Relaxed structures from a DFT study of interstitial Na at the intrinsic stacking fault on (111) in SiC (F-43m)

They can include metastable forms, forms that only their symmetry keeps from distorting, and reference structures, such as a clean host or a free molecule. Many lattices were held, and may come from another functional. Learned potentials proposed many of the starting structures, and made any amorphous part.

A periodic cell with the fault and a point defect at one site (132 C, 1 Na and 132 Si atoms, charge +1), relaxed in r2SCAN:
265
Lattice="9.2362 -5.3325 0 0 10.6651 0 0 0 27.6685" pbc="T T T"
Si 4.615 -2.665 0.006
Si 7.694 -2.668 0.003
Si 3.075 -0.002 0.006
Si 6.156 -0.002 0.006
Si 1.535 2.664 0.006
Si 4.615 2.665 0.006
Si 7.695 2.664 0.006
Si 0 5.33 0.006
Si 3.076 5.332 0.006
Si 6.155 5.332 0.006
Si 9.231 5.33 0.005
Si 1.536 7.997 0.003
C 7.694 -2.668 1.885
C 3.076 -0.002 1.887
C 6.155 -0.001 1.887
C 9.235 -0.002 1.887
C 1.536 2.665 1.887
C 4.615 2.665 1.887
C 7.694 2.665 1.887
C 3.076 5.331 1.887
C 6.155 5.331 1.887
C 9.232 5.331 1.887
C 1.537 7.997 1.885
C 4.615 7.999 1.887
Si 9.233 -3.557 2.512
Si 4.615 -0.89 2.513
Si 7.694 -0.89 2.512
Si 3.076 1.776 2.513
Si 6.155 1.776 2.513
Si 9.234 1.776 2.512
Si 1.537 4.442 2.513
Si 4.615 4.443 2.513
Si 7.694 4.442 2.513
Si 3.076 7.109 2.512
Si 6.155 7.109 2.512
Si 1.536 9.775 2.512
C 9.233 -3.557 4.395
C 4.615 -0.89 4.396
C 7.694 -0.89 4.396
C 3.076 1.776 4.396
C 6.154 1.776 4.396
C 9.234 1.776 4.396
C 1.537 4.442 4.396
C 4.615 4.442 4.396
C 7.694 4.442 4.396
C 3.076 7.109 4.396
C 6.155 7.109 4.395
C 1.536 9.775 4.395
Si 6.155 -1.779 5.019
Si 9.233 -1.779 5.019
Si 1.536 0.887 5.02
Si 4.615 0.888 5.02
Si 7.694 0.887 5.02
Si 3.076 3.553 5.02
Si 6.154 3.554 5.02
Si 9.233 3.553 5.019
Si 1.537 6.22 5.019
Si 4.615 6.22 5.02
Si 7.694 6.22 5.019
Si 3.076 8.886 5.019
C 6.155 -1.778 6.905
C 9.234 -1.779 6.905
C 1.536 0.887 6.905
C 4.615 0.888 6.906
C 7.694 0.887 6.905
C 3.076 3.553 6.906
C 6.154 3.553 6.906
C 9.233 3.553 6.905
C 1.537 6.22 6.905
C 4.615 6.22 6.905
C 7.694 6.22 6.905
C 3.076 8.887 6.905
Si 7.694 -2.668 7.525
Si 3.076 -0.001 7.527
Si 6.154 -0.001 7.527
Si 9.234 -0.002 7.526
Si 1.537 2.665 7.527
Si 4.615 2.665 7.528
Si 7.693 2.665 7.527
Si 3.076 5.331 7.527
Si 6.154 5.331 7.527
Si 9.233 5.331 7.526
Si 1.536 7.997 7.525
Si 4.615 7.998 7.526
C 7.694 -2.668 9.412
C 3.076 -0.001 9.415
C 6.154 -0.001 9.415
C 9.234 -0.002 9.413
C 1.537 2.665 9.415
C 4.615 2.665 9.417
C 7.693 2.665 9.415
C 3.076 5.33 9.415
C 6.154 5.33 9.415
C 9.233 5.331 9.413
C 1.536 7.997 9.412
C 4.615 7.998 9.413
Si 9.233 -3.556 10.031
Si 4.615 -0.89 10.034
Si 7.694 -0.89 10.031
Si 3.076 1.776 10.036
Si 6.154 1.776 10.036
Si 9.233 1.776 10.031
Si 1.536 4.442 10.034
Si 4.615 4.442 10.036
Si 7.694 4.442 10.034
Si 3.076 7.108 10.031
Si 6.154 7.109 10.031
Si 1.536 9.775 10.031
C 9.234 -3.556 11.919
C 4.615 -0.891 11.924
C 7.693 -0.89 11.919
C 3.076 1.776 11.928
C 6.154 1.776 11.928
C 9.233 1.776 11.919
C 1.535 4.443 11.924
C 4.615 4.442 11.928
C 7.695 4.443 11.924
C 3.076 7.108 11.919
C 6.155 7.108 11.919
C 1.537 9.775 11.919
Si 7.695 -4.442 12.541
Si 6.157 -1.782 12.541
Si 9.229 -1.78 12.541
Si 1.533 0.886 12.545
Si 4.615 0.885 12.55
Si 7.697 0.886 12.545
Si 3.074 3.554 12.55
Si 6.156 3.554 12.55
Si 1.535 6.224 12.541
Si 4.615 6.223 12.545
Si 0 8.885 12.541
Si 3.073 8.883 12.541
C 7.697 -4.437 14.435
C 6.159 -1.786 14.435
C 9.224 -1.78 14.435
C 1.531 0.884 14.439
C 7.699 0.884 14.439
C 1.532 6.228 14.435
C 4.615 6.226 14.439
C 0.005 8.885 14.435
C 3.07 8.879 14.435
C 4.615 0.879 14.452
C 3.069 3.557 14.452
C 6.161 3.557 14.452
Si 4.615 -0.918 15.035
Si 1.513 4.456 15.035
Si 7.717 4.456 15.035
Si 9.235 -3.552 15.067
Si 7.689 -0.891 15.068
Si 3.065 1.77 15.061
Si 6.164 1.77 15.061
Si 9.231 1.78 15.068
Si 4.615 4.454 15.061
Si 3.073 7.105 15.068
Si 6.157 7.105 15.068
Si 1.541 9.774 15.067
C 4.615 -1.004 16.931
C 1.438 4.499 16.931
C 7.791 4.499 16.931
C 1.555 -0.892 16.967
C 7.674 -0.891 16.968
C 0.005 1.793 16.967
C 3.055 1.764 16.952
C 6.175 1.764 16.952
C 9.225 1.793 16.968
C 4.615 4.466 16.952
C 3.065 7.092 16.968
C 6.165 7.093 16.968
Si 4.615 0.682 17.522
Si 2.898 3.656 17.522
Si 6.332 3.656 17.522
Si 7.716 -4.414 17.604
Si 6.171 -1.814 17.604
Si 9.194 -1.775 17.604
Si 1.531 0.884 17.602
Si 7.699 0.884 17.602
Si 4.615 6.226 17.602
Si 1.514 6.252 17.604
Si 0.035 8.89 17.604
Si 3.059 8.851 17.604
Na 4.614 2.664 18.246
C 7.7 -4.441 19.488
C 6.155 -1.787 19.488
C 9.226 -1.776 19.488
C 1.537 0.888 19.491
C 4.615 0.855 19.514
C 7.692 0.888 19.491
C 3.048 3.57 19.514
C 6.182 3.57 19.513
C 1.53 6.224 19.489
C 4.615 6.218 19.491
C 0.004 8.889 19.488
C 3.075 8.879 19.488
Si 7.694 -2.668 20.128
Si 0 0 20.127
Si 3.068 -0.014 20.134
Si 6.162 -0.014 20.134
Si 9.23 0 20.127
Si 1.522 2.664 20.134
Si 7.708 2.664 20.134
Si 3.069 5.344 20.134
Si 6.161 5.344 20.134
Si 1.536 7.998 20.128
Si 4.615 7.994 20.126
Si 4.615 2.665 20.352
C 4.615 -2.665 22.01
C 7.694 -2.668 22.011
C 3.072 -0.002 22.019
C 6.158 -0.002 22.019
C 9.235 -0.003 22.01
C 1.534 2.662 22.019
C 7.696 2.662 22.019
C 3.077 5.334 22.019
C 6.153 5.334 22.019
C 9.231 5.33 22.011
C 1.536 7.997 22.011
C 4.615 2.665 22.136
Si 6.154 -3.551 22.649
Si 9.229 -3.56 22.649
Si 4.615 -0.891 22.649
Si 7.699 -0.892 22.649
Si 1.536 4.443 22.649
Si 7.694 4.443 22.649
Si 0.001 7.106 22.649
Si 3.076 7.114 22.649
Si 1.532 9.773 22.649
Si 3.049 1.761 22.685
Si 6.181 1.761 22.684
Si 4.615 4.473 22.685
C 6.154 -3.554 24.53
C 9.231 -3.558 24.53
C 4.615 -0.889 24.53
C 7.696 -0.891 24.53
C 9.235 1.774 24.53
C 1.537 4.442 24.53
C 7.693 4.442 24.53
C 3.076 7.111 24.53
C 1.534 9.774 24.53
C 3.068 1.772 24.551
C 6.162 1.772 24.55
C 4.615 4.451 24.551
Si 6.156 -1.777 25.162
Si 9.234 -1.781 25.162
Si 1.529 0.883 25.171
Si 4.615 0.884 25.17
Si 7.701 0.883 25.171
Si 3.073 3.555 25.17
Si 6.157 3.555 25.17
Si 9.232 3.552 25.162
Si 1.538 6.22 25.162
Si 4.615 6.228 25.171
Si 7.692 6.22 25.162
Si 3.075 8.888 25.162
C 6.155 -1.778 27.043
C 9.234 -1.78 27.043
C 1.533 0.886 27.048
C 4.615 0.887 27.047
C 7.697 0.886 27.048
C 3.075 3.554 27.047
C 6.155 3.554 27.047
C 9.233 3.553 27.043
C 1.538 6.22 27.043
C 4.615 6.224 27.048
C 7.693 6.22 27.042
C 3.076 8.887 27.043
